Relaxed structures: R-3c GaF3(10-14) on Fm-3m CsF(110)

3 cells of GaF3(10-14) on 4 of CsF(110), with [3-2-1-1] along [1-10]; the film is strained by +0.6% and −3.2% in the plane and +0.1% along its normal. The learned potential PET-MAD placed the film on the substrate, for up to three pairs of terminations. DFT then relaxed up to 6 Å on each side of the interface, with the rest of the substrate held and the rest of the film rigid, and the same atoms of each slab alone.

The interface (36 Cs, 162 F and 42 Ga atoms), relaxed in r2SCAN+rVV10:
240
Lattice="8.4155 0 0 0 11.9013 0 0 0 51.2" pbc="T T F"
Cs 4.206 0.001 6.641
Cs 8.414 0.001 6.641
Cs 4.206 5.952 6.641
Cs 8.414 5.952 6.641
F 0.012 2.971 6.841
F 4.22 2.971 6.841
F 0.012 8.922 6.841
F 4.22 8.922 6.841
F 2.097 0.006 8.607
F 6.305 0.006 8.607
F 2.097 5.956 8.607
F 6.305 5.956 8.607
Cs 2.116 2.983 8.758
Cs 6.324 2.983 8.758
Cs 2.116 8.933 8.758
Cs 6.324 8.933 8.758
Cs 4.195 0 10.85
Cs 8.403 0 10.85
Cs 4.195 5.95 10.85
Cs 8.403 5.95 10.85
F 0.003 2.975 10.907
F 4.211 2.975 10.907
F 0.003 8.925 10.907
F 4.211 8.925 10.907
F 2.104 0 12.985
F 6.312 0 12.985
Cs 2.104 2.975 12.985
Cs 6.312 2.975 12.985
F 2.104 5.951 12.985
F 6.312 5.951 12.985
Cs 2.104 8.926 12.985
Cs 6.312 8.926 12.985
Cs 0 0 15.089
Cs 4.208 0 15.089
F 0 2.975 15.089
F 4.208 2.975 15.089
Cs 0 5.951 15.089
Cs 4.208 5.951 15.089
F 0 8.926 15.089
F 4.208 8.926 15.089
F 2.104 0 17.193
F 6.312 0 17.193
Cs 2.104 2.975 17.193
Cs 6.312 2.975 17.193
F 2.104 5.951 17.193
F 6.312 5.951 17.193
Cs 2.104 8.926 17.193
Cs 6.312 8.926 17.193
F 4.222 2.98 19.218
Cs 0.011 0.031 19.328
Cs 4.22 0.021 19.333
F 0.031 2.973 19.28
Cs 4.197 5.934 19.312
Cs 8.411 5.929 19.34
F 4.188 8.925 19.273
F 8.412 8.942 19.38
Cs 2.204 2.987 21.424
Cs 6.308 2.967 21.404
Cs 2.107 8.94 21.427
Cs 6.267 8.94 21.389
F 2.179 6.011 21.513
F 6.17 6.001 21.506
F 2.284 11.875 21.541
F 6.197 11.862 21.55
F 0.054 3.01 23.179
F 8.367 8.903 23.169
Cs 0.056 0.038 23.357
F 4.313 3.032 23.445
Cs 8.357 5.919 23.412
Cs 4.156 5.748 23.732
Cs 4.227 0.329 23.909
F 1.724 10.953 25.641
F 7.02 0.985 25.698
F 4.099 7.904 25.719
F 6.529 6.33 25.848
F 1.657 5.652 25.857
F 3.153 2.207 26.272
F 4.581 10.534 26.503
Ga 4.335 8.889 27.178
F 0.51 0.431 27.446
Ga 7.087 0.789 27.431
F 3.393 4.533 27.418
Ga 1.552 4.929 27.44
Ga 7.07 6.842 27.431
F 6.203 8.47 27.397
Ga 1.708 10.864 27.39
F 5.302 1.364 27.542
Ga 4.184 2.841 27.536
F 8.127 5.26 27.524
F 2.462 9.19 27.484
F 1.157 3.274 28.24
F 5.652 3.815 28.243
F 0.086 7.749 28.235
F 3.944 7.251 28.302
F 6.706 11.129 28.305
F 2.964 11.854 28.319
F 7.421 1.909 28.898
F 0.695 10.24 28.891
F 1.785 5.875 29.012
F 6.278 6.281 29.015
F 4.573 9.703 29.024
F 3.482 2.399 29.192
Ga 0.365 2.725 29.922
F 7.75 4.281 29.939
Ga 5.929 4.676 29.945
Ga 3.204 6.741 29.922
Ga 0.349 8.68 29.907
Ga 5.899 10.603 29.944
F 4.958 0.33 29.991
Ga 3.148 0.733 30.024
F 1.321 1.138 29.954
F 4.122 5.099 29.96
F 2.155 8.282 29.98
F 6.952 9.059 29.962
F 5.539 3.081 30.871
F 1.71 3.626 30.882
F 8.354 7.088 30.879
F 4.554 7.601 30.902
F 2.735 11.024 30.88
F 7.284 11.555 30.883
F 7.97 2.166 31.549
F 6.224 5.599 31.574
F 2.392 6.134 31.568
F 0.599 9.613 31.555
F 5.165 10.112 31.615
F 3.362 1.637 31.66
F 0.975 0.172 32.527
Ga 7.573 0.583 32.523
F 5.754 0.991 32.521
Ga 4.768 2.565 32.525
F 3.78 4.139 32.527
Ga 1.963 4.55 32.523
F 0.144 4.958 32.521
Ga 7.573 6.532 32.525
F 6.585 8.106 32.527
Ga 4.768 8.517 32.523
F 2.949 8.925 32.521
Ga 1.963 10.499 32.525
F 1.549 2.968 33.474
F 6.131 3.487 33.47
F 4.354 6.935 33.474
F 0.521 7.455 33.47
F 7.159 10.902 33.474
F 3.326 11.422 33.47
F 7.823 1.494 34.168
F 3.999 2.02 34.172
F 2.213 5.461 34.168
F 6.804 5.987 34.172
F 5.018 9.428 34.168
F 1.194 9.954 34.172
F 5.393 0.023 35.119
Ga 3.575 0.435 35.115
F 1.756 0.843 35.113
Ga 0.77 2.416 35.117
F 8.198 3.99 35.119
Ga 6.38 4.402 35.115
F 4.561 4.81 35.113
Ga 3.575 6.383 35.117
F 2.587 7.958 35.119
Ga 0.77 8.369 35.115
F 7.367 8.777 35.113
Ga 6.381 10.351 35.117
F 5.967 2.819 36.066
F 2.133 3.339 36.062
F 0.356 6.786 36.066
F 4.939 7.306 36.062
F 3.161 10.754 36.066
F 7.744 11.273 36.062
F 3.825 1.345 36.76
F 0.001 1.871 36.764
F 6.63 5.312 36.76
F 2.807 5.839 36.764
F 1.02 9.279 36.76
F 5.612 9.806 36.764
Ga 7.993 0.286 37.707
F 6.174 0.694 37.705
Ga 5.188 2.268 37.709
F 4.2 3.842 37.711
Ga 2.382 4.253 37.707
F 0.564 4.661 37.705
Ga 7.993 6.235 37.709
F 7.005 7.809 37.711
Ga 5.188 8.22 37.707
F 3.369 8.628 37.705
Ga 2.383 10.202 37.709
F 1.395 11.776 37.711
F 1.969 2.671 38.658
F 6.551 3.191 38.654
F 4.774 6.638 38.658
F 0.941 7.158 38.654
F 7.579 10.605 38.658
F 3.746 11.125 38.654
F 8.233 1.19 39.361
F 4.418 1.744 39.362
F 2.622 5.157 39.361
F 7.223 5.711 39.362
F 5.427 9.124 39.361
F 1.612 9.678 39.362
Ga 4.008 0.166 40.296
F 2.185 0.536 40.266
Ga 1.168 2.1 40.297
F 0.212 3.696 40.274
Ga 6.813 4.133 40.296
F 4.99 4.503 40.266
Ga 3.973 6.067 40.297
F 3.017 7.663 40.274
Ga 1.203 8.1 40.296
F 7.795 8.471 40.266
Ga 6.778 10.034 40.297
F 5.823 11.63 40.274
F 6.487 2.53 41.218
F 2.57 2.947 41.209
F 0.877 6.497 41.218
F 5.375 6.914 41.209
F 3.682 10.464 41.218
F 8.181 10.882 41.209
F 4.277 1.062 41.983
F 0.418 1.554 41.984
F 7.082 5.029 41.983
F 3.223 5.521 41.984
F 1.472 8.996 41.983
F 6.028 9.488 41.984
F 6.595 0.353 42.745
F 4.667 3.584 42.726
F 0.985 4.32 42.745
F 7.472 7.551 42.726
F 3.79 8.287 42.745
F 1.862 11.518 42.726
Ga 5.671 2.001 42.829
Ga 2.806 3.884 42.823
Ga 0.061 5.968 42.829
Ga 5.612 7.851 42.823
Ga 2.866 9.935 42.829
Ga 0.001 11.819 42.823
F 6.483 2.428 44.295
F 2.68 2.917 44.253
F 0.872 6.395 44.295
F 5.485 6.884 44.253
F 3.678 10.362 44.295
F 8.29 10.851 44.253

The strained slab of R-3c GaF3(10-14) alone (126 F and 42 Ga atoms), relaxed in r2SCAN+rVV10:
168
Lattice="8.4155 0 0 0 11.9013 0 0 0 32" pbc="T T F"
F 7.302 1.928 6.983
F 1.706 5.976 7.037
F 6.195 6.336 7.004
F 4.5 9.944 7.049
F 0.581 10.292 7.004
F 3.305 2.334 7.068
Ga 7.153 0.96 8.412
Ga 4.251 2.828 8.433
Ga 1.549 4.943 8.42
Ga 7.082 6.804 8.415
Ga 4.353 8.908 8.428
Ga 1.463 10.771 8.413
F 0.559 0.521 8.481
F 5.294 1.278 8.473
F 3.368 4.493 8.475
F 8.104 5.232 8.477
F 6.168 8.453 8.482
F 2.487 9.195 8.484
F 1.13 3.297 9.241
F 5.67 3.781 9.241
F 3.933 7.256 9.244
F 0.075 7.749 9.24
F 6.721 11.223 9.241
F 2.87 11.718 9.246
F 7.39 1.897 10.019
F 1.775 5.853 10.035
F 6.285 6.279 10.023
F 4.575 9.818 10.047
F 0.666 10.248 10.027
F 3.477 2.318 10.052
Ga 3.136 0.703 10.937
Ga 0.38 2.744 10.93
Ga 5.95 4.67 10.931
Ga 3.181 6.71 10.933
Ga 0.337 8.639 10.931
Ga 5.984 10.675 10.935
F 4.961 0.335 10.954
F 1.327 1.145 10.96
F 7.775 4.303 10.961
F 4.138 5.113 10.957
F 2.161 8.269 10.962
F 6.939 9.073 10.953
F 5.539 3.09 11.858
F 1.733 3.646 11.866
F 8.347 7.059 11.858
F 4.538 7.617 11.858
F 2.738 11.02 11.857
F 7.337 11.592 11.857
F 3.404 1.637 12.582
F 7.999 2.184 12.578
F 6.211 5.609 12.575
F 2.394 6.147 12.579
F 0.594 9.582 12.573
F 5.198 10.116 12.586
F 0.982 0.171 13.515
Ga 7.58 0.582 13.511
F 5.761 0.99 13.509
Ga 4.776 2.564 13.513
F 3.788 4.138 13.515
Ga 1.97 4.549 13.511
F 0.151 4.957 13.509
Ga 7.581 6.531 13.513
F 6.593 8.105 13.515
Ga 4.775 8.516 13.511
F 2.956 8.924 13.509
Ga 1.97 10.498 13.513
F 1.556 2.967 14.462
F 6.139 3.487 14.458
F 4.362 6.934 14.462
F 0.528 7.454 14.458
F 7.167 10.901 14.462
F 3.333 11.421 14.458
F 7.831 1.493 15.156
F 4.007 2.019 15.16
F 2.22 5.46 15.156
F 6.812 5.986 15.16
F 5.025 9.427 15.156
F 1.202 9.953 15.16
F 5.4 0.022 16.107
Ga 3.583 0.434 16.103
F 1.764 0.842 16.101
Ga 0.778 2.415 16.105
F 8.205 3.99 16.107
Ga 6.388 4.401 16.103
F 4.569 4.809 16.101
Ga 3.583 6.383 16.105
F 2.595 7.957 16.107
Ga 0.777 8.368 16.103
F 7.374 8.776 16.101
Ga 6.388 10.35 16.105
F 5.974 2.818 17.055
F 2.141 3.338 17.05
F 0.364 6.785 17.055
F 4.946 7.305 17.05
F 3.169 10.753 17.055
F 7.751 11.272 17.05
F 3.833 1.344 17.748
F 6.638 5.311 17.748
F 1.028 9.278 17.748
F 0.009 1.871 17.752
F 2.814 5.838 17.752
F 5.619 9.805 17.752
Ga 8 0.285 18.695
F 6.181 0.693 18.693
Ga 5.195 2.267 18.697
F 4.207 3.841 18.699
Ga 2.39 4.252 18.695
F 0.571 4.66 18.693
Ga 8 6.234 18.697
F 7.013 7.808 18.699
Ga 5.195 8.22 18.695
F 3.376 8.627 18.693
Ga 2.39 10.201 18.697
F 1.402 11.775 18.699
F 1.976 2.67 19.646
F 6.558 3.19 19.642
F 4.781 6.637 19.646
F 0.948 7.157 19.642
F 7.586 10.604 19.646
F 3.753 11.124 19.642
F 8.24 1.189 20.349
F 2.63 5.156 20.349
F 5.435 9.123 20.349
F 4.425 1.743 20.35
F 7.23 5.71 20.35
F 1.62 9.677 20.35
Ga 4.015 0.165 21.284
F 2.192 0.535 21.254
Ga 1.175 2.099 21.285
F 0.22 3.695 21.262
Ga 6.82 4.132 21.284
F 4.998 4.503 21.254
Ga 3.981 6.066 21.285
F 3.025 7.662 21.262
Ga 1.21 8.099 21.284
F 7.803 8.47 21.254
Ga 6.786 10.033 21.285
F 5.83 11.629 21.262
F 6.495 2.529 22.206
F 2.578 2.946 22.197
F 0.884 6.497 22.206
F 5.383 6.913 22.197
F 3.69 10.464 22.206
F 8.188 10.881 22.197
F 4.285 1.061 22.971
F 0.425 1.553 22.973
F 7.09 5.028 22.971
F 3.23 5.52 22.973
F 1.479 8.995 22.971
F 6.035 9.487 22.973
F 6.602 0.352 23.733
F 4.675 3.583 23.714
F 0.992 4.319 23.733
F 7.48 7.55 23.714
F 3.797 8.286 23.733
F 1.869 11.517 23.714
Ga 5.679 2 23.817
Ga 2.814 3.883 23.811
Ga 0.068 5.967 23.817
Ga 5.619 7.851 23.811
Ga 2.873 9.934 23.817
Ga 0.009 11.818 23.811
F 2.688 2.916 25.241
F 5.493 6.883 25.241
F 8.298 10.85 25.241
F 6.49 2.427 25.283
F 0.88 6.394 25.283
F 3.685 10.361 25.283
